Relaxed structures: Si0.90625Ge0.09375/Si0.25Ge0.75 on Si(001)

Each layer is strained to the substrate's lattice, and an alloy is one quasirandom cell.

A superlattice of the two layers (Ge41Si55), relaxed in r2SCAN:
96
Lattice="7.682 0 0 0 7.682 0 0 0 33.5078" pbc="T T T"
Si 3.849 0.02 0.704
Si 3.846 3.819 0.707
Si 7.677 3.842 0.724
Si 7.675 7.681 0.724
Si 1.927 0 2.052
Si 5.756 0.004 2.074
Si 1.925 3.84 2.062
Si 5.757 3.836 2.076
Si 1.921 1.914 3.415
Si 5.761 1.92 3.435
Si 1.925 5.767 3.409
Si 5.758 5.762 3.428
Si 0.006 1.916 4.777
Si 3.835 1.916 4.784
Si 0.01 5.765 4.771
Si 3.832 5.766 4.778
Si 0.006 0 6.137
Si 0.03 3.841 6.116
Si 3.811 3.844 6.126
Si 3.835 7.678 6.147
Si 1.916 0.003 7.51
Si 1.916 3.838 7.509
Ge 5.766 3.863 7.486
Si 5.766 7.662 7.488
Si 1.92 1.921 8.879
Ge 5.762 1.895 8.902
Si 1.897 5.762 8.857
Si 5.786 5.786 8.878
Si 0.006 5.767 10.246
Ge 3.836 5.766 10.247
Si 0.03 1.918 10.269
Si 3.811 1.918 10.27
Si 3.831 0.021 11.639
Si 0.005 3.846 11.61
Si 3.836 3.822 11.632
Si 0.01 7.679 11.617
Si 1.916 0.002 12.992
Si 5.766 0.005 12.969
Si 1.915 3.841 12.984
Si 5.766 3.838 12.97
Si 1.915 1.922 14.347
Si 5.766 1.921 14.329
Si 1.917 5.761 14.34
Si 5.765 5.763 14.323
Si 3.849 1.921 15.684
Si 7.673 1.919 15.689
Si 3.845 5.762 15.678
Si 7.677 5.764 15.688
Ge 7.673 0.004 17.094
Ge 3.847 3.845 17.081
Ge 7.675 3.839 17.081
Ge 3.85 7.68 17.084
Ge 1.924 0.009 18.537
Ge 1.917 3.833 18.527
Ge 5.764 3.862 18.551
Ge 5.758 7.662 18.57
Ge 1.942 1.926 20.001
Ge 5.74 1.931 20.001
Ge 1.913 5.758 19.965
Si 5.766 5.751 19.973
Ge 7.68 1.925 21.449
Si 3.842 1.951 21.417
Ge 3.863 5.727 21.38
Ge 7.658 5.756 21.408
Ge 3.849 0.015 22.783
Si 3.824 3.826 22.809
Si 0.016 3.855 22.838
Si 7.672 7.666 22.817
Si 1.927 3.848 24.186
Ge 5.753 3.869 24.213
Ge 5.778 7.65 24.237
Ge 1.902 7.675 24.207
Ge 5.764 1.924 25.642
Ge 1.917 1.952 25.619
Ge 1.948 5.729 25.639
Si 5.737 5.754 25.661
Si 3.863 5.755 27.048
Ge 0.001 1.929 27.084
Ge 3.84 1.924 27.077
Ge 7.66 5.752 27.056
Ge 7.674 3.846 28.53
Ge 3.851 3.877 28.495
Ge 3.845 7.644 28.484
Ge 7.68 7.676 28.517
Ge 1.932 7.677 29.948
Ge 1.931 3.847 29.95
Ge 5.753 3.869 29.982
Ge 5.752 7.655 29.971
Ge 1.956 1.92 31.404
Ge 5.728 1.919 31.409
Ge 1.923 5.763 31.399
Si 5.76 5.764 31.397
Ge 0 1.919 32.835
Si 3.842 1.92 32.844
Ge 3.87 5.759 32.825
Ge 7.653 5.763 32.826
